Relaxed crystal structures

BaInPb (P63/mmc), relaxed in r2SCAN:
{"group": "P6_3/mmc", "cell": {"a": 5.038, "c": 19.607}, "sites": [["Ba", "2a", 0, 0, 0], ["Ba", "2b", 0, 0, 0.25], ["In", "4f", "1/3", "2/3", 0.1575], ["Pb", "4f", "1/3", "2/3", 0.6093]]}

BaInPb (Pnma), relaxed in r2SCAN:
{"group": "Pnma", "cell": {"a": 8.295, "b": 4.902, "c": 10.343}, "sites": [["Ba", "4c", 0.0137, 0.25, 0.6919], ["In", "4c", 0.1525, 0.25, 0.0794], ["Pb", "4c", 0.2787, 0.25, 0.4105]]}

La5Rh15B4 (P4/mmm), relaxed in r2SCAN:
{"group": "P4/mmm", "cell": {"a": 4.26, "c": 20.833}, "sites": [["La", "1a", 0, 0, 0], ["La", "2g", 0, 0, 0.2025], ["La", "2g", 0, 0, 0.4047], ["Rh", "1c", 0.5, 0.5, 0], ["Rh", "2e", 0, 0.5, 0.5], ["Rh", "2h", 0.5, 0.5, 0.2052], ["Rh", "2h", 0.5, 0.5, 0.4104], ["Rh", "4i", 0, 0.5, 0.1016], ["Rh", "4i", 0, 0.5, 0.3034], ["B", "2h", 0.5, 0.5, 0.103], ["B", "2h", 0.5, 0.5, 0.3116]]}

Pt5AlP (P4/mmm), relaxed in r2SCAN:
{"group": "P4/mmm", "cell": {"a": 3.915, "c": 6.829}, "sites": [["Pt", "1a", 0, 0, 0], ["Pt", "4i", 0, 0.5, 0.2874], ["Al", "1c", 0.5, 0.5, 0], ["P", "1b", 0, 0, 0.5]]}
